Relaxed point defects in Co9Si4B2 (I-42m)

Each is one defect in a periodic cell, named by the atoms that it adds and removes. Nearby atoms may have rearranged, and its site needn't be the most stable one. Unless it was free, the lattice is the bulk crystal's, which may come from another functional.

One interstitial H atom (B6Co27HSi12, net moment 19.2 μB), relaxed in r2SCAN with the lattice free:
46
Lattice="0.0044 -8.4819 0.0052 8.4776 8.4776 -0.0103 21.1901 21.1901 6.2278" pbc="T T T"
Si 5.581 5.555 0.834
Co 6.004 -0.655 0.982
Co 9.151 2.497 1.002
Co 6.767 3.584 1.048
Co 10.25 4.899 1.049
Co 7.853 5.973 0.977
Co 11.005 9.12 0.997
Si 11.383 11.357 0.989
Co 3.614 -1.741 1.053
Co 4.929 1.742 1.054
Si 7.188 1.314 1.203
Si 9.822 7.157 1.198
B 8.505 4.242 2.066
B 12.751 8.474 2.06
Co 12.753 12.727 2.065
Si 15.685 15.659 2.821
Si 18.306 18.28 2.909
Co 13.418 6.743 3.076
Co 11.002 7.82 3.129
Co 14.485 9.129 3.121
Co 12.096 10.215 3.081
Co 16.328 10.971 3.124
Co 18.723 12.065 3.076
Co 15.251 13.387 3.071
Co 17.637 14.454 3.115
Si 11.433 5.56 3.285
Si 14.068 11.403 3.28
B 16.98 12.721 4.132
Co 16.975 16.949 4.123
B 21.229 16.95 4.127
Si 19.904 19.878 4.99
Si 22.53 22.504 4.978
Co 19.484 17.61 5.148
Co 17.641 10.976 5.154
Co 18.719 13.372 5.201
Co 20.583 15.213 5.2
Co 22.963 16.299 5.175
Co 21.88 18.689 5.196
Co 23.721 20.552 5.195
Co 24.807 22.933 5.17
Si 18.34 15.623 5.341
Si 24.131 18.309 5.336
H 24.638 24.612 5.296
B 21.223 16.951 6.223
Co 21.218 21.192 6.214
B 25.459 21.192 6.217

One interstitial C atom (B10CCo45Si20, net moment 33.2 μB), relaxed in r2SCAN with the lattice free:
76
Lattice="-4.22 -4.22 -6.2832 -0.0267 8.4707 -4.1916 8.444 8.444 -8.3831" pbc="T T T"
Co 4.202 12.683 -18.833
B 4.219 8.472 -16.728
Si 2.903 11.383 -15.906
Si 5.529 14.009 -15.907
Co 2.473 9.116 -15.746
Co 4.855 10.2 -15.692
B 4.229 8.46 -14.667
Co 4.216 12.696 -14.665
Si 1.297 9.778 -13.84
Si 7.127 15.607 -13.798
Co 3.571 10.203 -13.664
Co 0.646 5.976 -13.588
Co 4.905 6.726 -13.643
Co 2.5 7.794 -13.621
Co 5.975 9.13 -13.592
Co 6.712 13.345 -13.645
Si 2.928 5.538 -13.425
Si 5.531 11.385 -13.423
B 4.26 8.462 -12.607
B 0.018 4.229 -12.537
Co 0.038 8.518 -12.467
Si 2.909 11.389 -11.752
Si 5.516 13.996 -11.716
Co 0.662 2.482 -11.554
Si -2.911 5.57 -11.609
Co 2.542 9.11 -11.621
Co 1.746 4.865 -11.5
Co -0.647 5.989 -11.521
Co 3.612 6.723 -11.507
Co 5.986 7.809 -11.55
Co 4.856 10.202 -11.479
Co 6.722 12.026 -11.498
Co 7.783 14.416 -11.55
Si 1.388 7.071 -11.427
Si 7.111 9.779 -11.306
B 0.006 4.239 -10.476
B 4.225 8.462 -10.483
Co 4.202 12.682 -10.486
Si 0.771 9.252 -10.308
Si -1.291 7.189 -9.559
Co 1.749 3.581 -9.473
Co -1.728 4.914 -9.451
Co 4.891 6.722 -9.453
Co -2.478 0.656 -9.397
Co -0.659 2.51 -9.43
Co 0.676 5.985 -9.4
Co 2.501 7.808 -9.428
Co 5.933 9.106 -9.394
Co 3.456 10.152 -9.416
Co 7.789 10.943 -9.389
Si 5.502 11.355 -9.268
Si -2.916 2.937 -9.234
Si 2.931 5.541 -9.231
C 1.582 10.063 -8.66
B 0.008 4.27 -8.415
B 4.228 8.433 -8.364
Co 0.103 8.583 -8.358
Co 0.656 2.552 -7.429
Co -0.645 5.996 -7.358
Co 5.962 7.793 -7.358
Si 2.945 11.426 -7.432
Co -2.464 -0.637 -7.33
Co -1.73 3.622 -7.315
Co 1.748 4.865 -7.288
Co 3.572 6.732 -7.307
Co 2.476 9.117 -7.297
Si -1.383 1.398 -7.236
Si 1.325 7.121 -7.114
B 0.009 4.235 -6.291
Co -0.646 2.511 -5.237
Co 1.698 3.466 -5.224
Co 0.652 5.942 -5.202
Co 2.489 7.799 -5.197
Si 2.901 5.512 -5.077
B -0.021 4.238 -4.173
Co 0.663 2.486 -3.106

One interstitial He atom (B10Co45HeSi20, net moment 32.6 μB), relaxed in r2SCAN with the lattice free:
76
Lattice="-4.2558 -4.2558 -6.2244 -0.0018 8.5095 -4.147 8.5077 8.5077 -8.2939" pbc="T T T"
Co 2.498 9.147 -15.591
Co 4.919 10.263 -15.548
B 4.263 8.518 -14.525
Co 0.629 6.019 -13.463
Co 4.919 6.773 -13.501
Co 2.5 7.887 -13.46
Co 6.003 9.178 -13.466
Co 3.606 10.265 -13.517
Co 6.769 13.424 -13.513
Si 2.86 5.658 -13.419
Si 5.593 11.439 -13.307
He 4.258 4.264 -12.452
B 4.258 8.522 -12.449
Si 2.862 2.868 -11.484
Si 5.654 5.66 -11.48
Co 0.631 2.506 -11.444
Co 1.747 4.927 -11.401
Co -0.659 6.01 -11.435
Co 3.594 6.774 -11.397
Co 6.013 7.893 -11.438
Co 2.511 9.182 -11.439
Co 4.915 10.268 -11.385
Co 6.769 12.113 -11.389
Co 7.847 14.517 -11.428
Si 1.326 7.196 -11.245
Si 7.192 9.85 -11.231
B 0.002 4.271 -10.378
B 4.25 8.521 -10.38
Co 4.257 4.263 -10.318
Si 1.334 1.341 -9.519
Si 7.176 7.183 -9.521
Co 1.749 3.614 -9.37
Co -1.743 4.927 -9.354
Co 4.909 6.777 -9.366
Co 3.593 10.265 -9.369
Co -2.496 0.637 -9.316
Co -0.628 2.508 -9.314
Si -2.858 2.868 -9.273
Co 0.663 6.011 -9.319
Co 2.509 7.865 -9.318
Co 6 9.173 -9.306
Co 7.858 11.028 -9.308
Si 2.923 5.601 -9.16
Si 5.575 11.44 -9.16
Co 0.004 0.01 -8.309
B 0.006 4.266 -8.302
B 4.251 8.52 -8.301
Si -2.918 -2.912 -7.446
Si 2.936 2.942 -7.447
Si 5.581 5.588 -7.439
Co -2.506 -0.651 -7.288
Co 0.666 2.519 -7.293
Co -1.742 3.602 -7.25
Co -0.623 6.021 -7.291
Co 6.001 7.855 -7.281
Co 2.507 9.178 -7.291
Co 1.753 4.923 -7.238
Co 3.598 6.777 -7.242
Si -1.32 1.334 -7.098
Si 1.334 7.2 -7.084
B 0.006 4.258 -6.233
Co 4.255 4.261 -6.229
B 4.255 8.521 -6.228
Si -1.32 -1.313 -5.362
Si 1.324 1.331 -5.371
Co -0.651 2.517 -5.171
Co 1.749 3.601 -5.222
Co 0.657 6.008 -5.159
Co 2.512 7.866 -5.161
Si 2.925 5.583 -5.013
Co 0.006 0.012 -4.15
B 0.005 4.259 -4.154
Si 2.931 2.937 -3.297
Co 0.662 2.515 -3.144
B 0.005 4.263 -2.081
Co 0.002 0.009 -0.064

One interstitial F atom (B10Co45FSi20, net moment 33.9 μB), relaxed in r2SCAN with the lattice free:
76
Lattice="-4.2453 -4.2454 -6.1969 -0.0534 8.5406 -4.1289 8.4873 8.4873 -8.2577" pbc="T T T"
Si 2.855 11.444 -15.675
Si 5.523 14.112 -15.683
Co 2.421 9.177 -15.477
Co 4.815 10.278 -15.47
B 4.25 8.517 -14.49
Co 4.188 12.777 -14.471
Si 7.108 15.698 -13.614
Co 4.909 6.748 -13.476
Si 1.229 9.818 -13.451
Co 6.686 13.426 -13.463
Co 0.655 5.877 -13.433
Co 2.604 7.829 -13.429
F -0.053 8.536 -13.429
Co 3.534 10.265 -13.438
Si 2.915 5.556 -13.287
Si 5.522 11.437 -13.282
B 4.257 8.515 -12.398
Si -2.951 5.638 -11.526
Si 1.402 7.086 -11.507
Si 2.859 11.448 -11.487
Si 5.483 14.072 -11.535
Co -0.675 6.055 -11.433
Co 5.991 7.85 -11.407
Co 2.445 9.166 -11.409
Co 7.744 14.506 -11.392
Co 0.641 2.47 -11.348
Co 1.742 4.864 -11.341
Co 3.615 6.744 -11.349
Co 4.864 10.251 -11.344
Co 6.696 12.108 -11.34
Si 7.131 9.852 -11.19
Co -0.04 8.55 -10.613
B -0.019 4.299 -10.361
B 4.226 8.506 -10.332
Co 4.183 12.773 -10.281
B 8.422 12.76 -10.314
Si -1.41 7.179 -9.386
Si 1.333 9.923 -9.378
Co -2.659 0.704 -9.304
Co -0.707 2.652 -9.3
Co 1.729 3.583 -9.309
Co -1.788 4.957 -9.347
Co 0.645 6.049 -9.313
Co 4.89 6.735 -9.334
Co 2.459 7.847 -9.303
Co 5.979 9.128 -9.285
Co 3.569 10.29 -9.298
Co 7.845 11 -9.294
Si -2.98 2.964 -9.158
Si 2.901 5.571 -9.154
Si 5.589 11.386 -9.168
B -0.021 4.306 -8.269
B 4.212 8.467 -8.307
Co -0.04 8.55 -8.197
Si -1.45 1.45 -7.378
Co -2.481 -0.626 -7.304
Co 0.63 2.494 -7.28
Co -0.686 6.039 -7.278
Co 5.97 7.793 -7.263
Co 2.468 9.179 -7.272
Si 2.903 11.493 -7.282
Co -1.792 3.664 -7.22
Co 1.715 4.912 -7.215
Co 3.572 6.745 -7.212
Si 1.316 7.18 -7.061
B -0.03 4.275 -6.203
B 4.224 8.471 -6.185
Co -2.487 0.694 -5.184
Co -0.689 2.507 -5.174
Co 1.754 3.618 -5.169
Co 0.592 6.028 -5.156
Co 2.464 7.893 -5.165
Si 2.85 5.638 -5.039
B -0.069 4.26 -4.178
Co -0.052 8.537 -4.162
Co 0.643 2.517 -3.143

One interstitial Cl atom (B10ClCo45Si20, net moment 35.3 μB), relaxed in r2SCAN with the lattice free:
76
Lattice="4.2919 4.2557 6.2656 8.5452 0.0009 -4.1514 8.5245 8.5599 -8.3468" pbc="T T T"
Si 15.749 7.233 -9.562
Si 18.425 9.903 -9.529
Co 13.48 6.818 -9.42
Co 14.567 9.206 -9.384
B 12.829 8.549 -8.355
Si 14.121 5.612 -7.48
Co 17.748 11.078 -7.355
Si 19.977 11.458 -7.382
Co 10.285 4.982 -7.277
Co 12.143 6.822 -7.279
Co 14.571 7.882 -7.344
Co 11.067 9.233 -7.297
Co 13.497 10.249 -7.326
Si 9.852 7.255 -7.095
Si 15.79 9.856 -7.122
B 12.815 8.55 -6.256
Co 12.798 4.309 -6.232
Si 15.758 7.217 -5.409
Si 9.926 1.408 -5.309
Co 10.28 3.655 -5.268
Co 6.767 4.955 -5.266
Co 18.856 12.171 -5.266
Co 9.182 6.045 -5.197
Co 13.468 6.807 -5.249
Co 11.058 7.906 -5.196
Co 14.571 9.162 -5.215
Co 12.178 10.267 -5.216
Co 16.509 11.087 -5.213
Si 11.46 5.642 -5.016
Si 14.395 11.288 -4.853
B 8.492 4.279 -4.236
Co 8.544 8.549 -4.206
B 12.811 8.569 -4.182
Co 17.084 8.56 -4.181
Co 8.554 0.018 -4.144
Si 11.296 2.894 -3.365
Si 14.232 5.804 -3.337
Co 9.125 2.528 -3.178
Co 7.851 6.028 -3.177
Co 11.06 9.215 -3.157
Co 4.942 1.763 -3.139
Co 6.775 3.627 -3.142
Co 10.206 4.935 -3.136
Co 12.169 6.881 -3.125
Co 14.582 7.97 -3.132
Co 13.474 10.323 -3.067
Co 15.372 12.194 -3.059
Si 9.871 7.215 -2.997
Si 7.2 1.335 -2.949
Si 15.796 9.894 -2.925
B 4.315 0.02 -2.083
B 8.508 4.282 -2.096
B 12.825 8.578 -2.056
Si 11.376 5.718 -1.212
Si 15.771 7.221 -1.175
Si 9.889 9.887 -1.246
Co 3.638 1.778 -1.057
Si 5.669 2.893 -1.09
Co 10.308 3.605 -1.114
Co 6.778 4.939 -1.068
Co 13.502 6.788 -1.099
Co 12.157 10.314 -1.06
Co 7.905 2.521 -1.038
Co 9.159 6.037 -1.043
Co 11.055 7.926 -1.036
B 8.569 4.275 -0.036
B 12.815 8.557 -0.009
Co 6.877 3.607 1.027
Co 10.324 4.95 1.004
Co 7.908 6.023 1.032
Co 12.144 6.775 1.005
Si 9.879 7.224 1.177
Cl 4.715 3.829 1.586
B 8.599 4.277 2.066
Co 6.889 4.92 3.141
Co 4.296 4.267 3.817

One interstitial O atom (B10Co45OSi20, net moment 34.6 μB), relaxed in r2SCAN with the lattice free:
76
Lattice="-4.2745 -4.2754 -6.2498 0.0343 8.515 -4.1657 8.5498 8.5487 -8.3322" pbc="T T T"
Si 3.008 11.473 -15.811
Si 5.65 14.111 -15.8
Co 2.626 9.213 -15.646
Co 4.988 10.278 -15.612
B 4.337 8.53 -14.609
Co 4.318 12.794 -14.584
O 0.857 7.693 -14.181
Si 7.262 15.716 -13.717
Co 4.96 6.778 -13.57
Co 3.682 10.278 -13.577
Co 6.835 13.448 -13.576
Co 0.69 5.911 -13.507
Co 2.638 7.852 -13.511
Co 6.058 9.187 -13.52
Si 5.642 11.469 -13.372
Si 3.025 5.525 -13.338
B 0.022 4.212 -12.463
B 4.33 8.521 -12.482
Si 5.668 14.137 -11.654
Si -2.898 5.56 -11.634
Co 0.701 2.491 -11.472
Co -0.626 5.996 -11.487
Co 6.049 7.867 -11.487
Co 2.54 9.162 -11.499
Co 7.937 14.544 -11.498
Co 1.768 4.935 -11.44
Co 3.621 6.772 -11.438
Co 4.938 10.276 -11.437
Co 6.817 12.152 -11.444
Si 7.224 9.847 -11.279
Si 1.311 7.227 -11.162
B 0.023 4.248 -10.416
B 4.293 8.505 -10.43
Si 1.418 1.459 -9.469
Si -1.294 7.162 -9.54
Si 1.356 9.82 -9.55
Si 5.664 11.434 -9.491
Co -2.493 0.635 -9.367
Co -0.639 2.496 -9.361
Co 1.778 3.656 -9.406
Co -1.715 4.893 -9.403
Co 4.955 6.78 -9.409
Co 6.04 9.187 -9.354
Co 3.613 10.195 -9.391
Co 7.904 11.053 -9.353
Co 0.684 5.993 -9.333
Co 2.549 7.845 -9.34
Si -2.907 2.911 -9.199
Si 2.978 5.588 -9.168
Co -0.016 0.007 -8.407
B 0.018 4.249 -8.328
Co 0.034 8.494 -8.338
B 4.295 8.487 -8.347
Si 2.923 2.921 -7.492
Co -2.507 -0.681 -7.325
Co 0.669 2.506 -7.319
Co -1.718 3.582 -7.273
Co 1.771 4.911 -7.258
Co -0.632 5.988 -7.312
Co 3.641 6.773 -7.261
Co 6.048 7.869 -7.316
Co 2.541 9.14 -7.307
Si -1.306 1.306 -7.117
Si 1.355 7.175 -7.105
Co 4.252 4.296 -6.369
B 0.028 4.247 -6.246
Co -0.647 2.497 -5.192
Co 1.774 3.571 -5.228
Co 0.699 5.992 -5.187
Co 2.551 7.848 -5.175
Si 2.973 5.571 -5.049
B 0.029 4.249 -4.181
Co 0.057 8.49 -4.19
Co 0.618 2.486 -3.155
Si 2.814 2.853 -3.228
B 0.036 4.261 -2.105
